Relaxed surfaces of Mg2Ag5Cd (C2/m)

Miller indices refer to the conventional cell with roughly a = 9.2 Å, b = 4.3 Å, c = 8.5 Å, beta = 117.7°. A slab's termination, or an adsorbate's site, needn't be the most stable one. Unless it was free, the lattice is the bulk crystal's, which may come from another functional.

A (31-2) slab (15 Ag, 3 Cd and 6 Mg atoms), relaxed in RPBE:
24
Lattice="7.9784 0 0 1.2515 7.8617 0 0 0 19.4436" pbc="T T F"
Cd 8.099 4.521 7.044
Ag 0.614 1.576 7.234
Mg 5.746 2.49 7.185
Ag 2.948 3.549 7.232
Ag 3.464 0.598 7.296
Ag 5.286 5.511 7.294
Mg 2.463 6.542 7.313
Ag 7.566 7.454 7.293
Ag 0 0 9.722
Ag 5.151 0.994 9.697
Mg 2.266 1.909 9.656
Ag 7.457 2.959 9.697
Cd 4.615 3.931 9.722
Ag 1.773 4.903 9.746
Ag 4.079 6.868 9.746
Mg 6.964 5.952 9.788
Mg 6.766 1.32 12.131
Ag 5.766 7.263 12.148
Ag 1.664 0.407 12.151
Ag 3.944 2.351 12.15
Ag 6.282 4.313 12.212
Ag 8.616 6.285 12.209
Mg 3.484 5.372 12.259
Cd 1.131 3.34 12.4

A (31-2) slab with O added as an adsorbate (15 Ag, 3 Cd, 6 Mg and 1 O atoms), relaxed in RPBE with the first 16 atoms held:
25
Lattice="1.2515 7.8617 0 -7.9784 0 0 0 0 19.4436" pbc="T T F"
Cd 0.12 4.521 5.794
Mg -2.233 2.49 5.935
Ag -4.514 0.598 6.046
Ag -7.365 1.576 5.984
Ag -5.03 3.549 5.982
Ag -2.692 5.511 6.044
Ag -0.413 7.454 6.043
Mg -5.515 6.542 6.063
Ag -2.828 0.994 8.447
Mg -5.713 1.909 8.406
Ag -0.522 2.959 8.447
Ag 0 0 8.472
Cd -3.363 3.931 8.472
Ag -6.205 4.903 8.496
Mg -1.014 5.952 8.538
Ag -3.899 6.868 8.496
Ag -4.113 2.289 10.813
Ag -6.273 0.325 10.875
Ag 0.657 6.268 10.929
Ag -2.216 7.234 10.873
Mg -1.227 1.234 10.96
Ag -1.793 4.416 11.024
Mg -4.513 5.335 10.986
Cd -6.689 3.374 11.476
O -0.685 2.739 11.979

A (31-2) slab with O added as an adsorbate (15 Ag, 3 Cd, 6 Mg and 1 O atoms), relaxed in RPBE with the first 16 atoms held:
25
Lattice="1.2515 7.8617 0 -7.9784 0 0 0 0 19.4436" pbc="T T F"
Cd 0.12 4.521 5.794
Mg -2.233 2.49 5.935
Ag -4.514 0.598 6.046
Ag -7.365 1.576 5.984
Ag -5.03 3.549 5.982
Ag -2.692 5.511 6.044
Ag -0.413 7.454 6.043
Mg -5.515 6.542 6.063
Ag -2.828 0.994 8.447
Mg -5.713 1.909 8.406
Ag -0.522 2.959 8.447
Ag 0 0 8.472
Cd -3.363 3.931 8.472
Ag -6.205 4.903 8.496
Mg -1.014 5.952 8.538
Ag -3.899 6.868 8.496
Ag -6.337 0.369 10.865
Mg -1.2 1.321 10.85
Ag -1.617 4.363 10.885
Ag 0.588 6.336 10.914
Ag -2.22 7.262 10.884
Ag -3.922 2.241 10.951
Mg -4.453 5.427 11.116
Cd -7.021 3.248 11.43
O -5.065 3.862 11.999

A (31-2) slab (15 Ag, 3 Cd and 6 Mg atoms), relaxed in RPBE with the first 16 atoms held:
24
Lattice="1.2515 7.8617 0 -7.9784 0 0 0 0 19.4436" pbc="T T F"
Cd 0.12 4.521 5.794
Mg -2.233 2.49 5.935
Ag -4.514 0.598 6.046
Ag -7.365 1.576 5.984
Ag -5.03 3.549 5.982
Ag -2.692 5.511 6.044
Ag -0.413 7.454 6.043
Mg -5.515 6.542 6.063
Ag -2.828 0.994 8.447
Mg -5.713 1.909 8.406
Ag -0.522 2.959 8.447
Ag 0 0 8.472
Cd -3.363 3.931 8.472
Ag -6.205 4.903 8.496
Mg -1.014 5.952 8.538
Ag -3.899 6.868 8.496
Mg -1.211 1.331 10.848
Ag -6.317 0.416 10.888
Ag -4.041 2.355 10.884
Ag -1.695 4.32 10.934
Ag 0.631 6.287 10.94
Ag -2.215 7.267 10.88
Mg -4.505 5.371 10.967
Cd -6.856 3.348 11.093
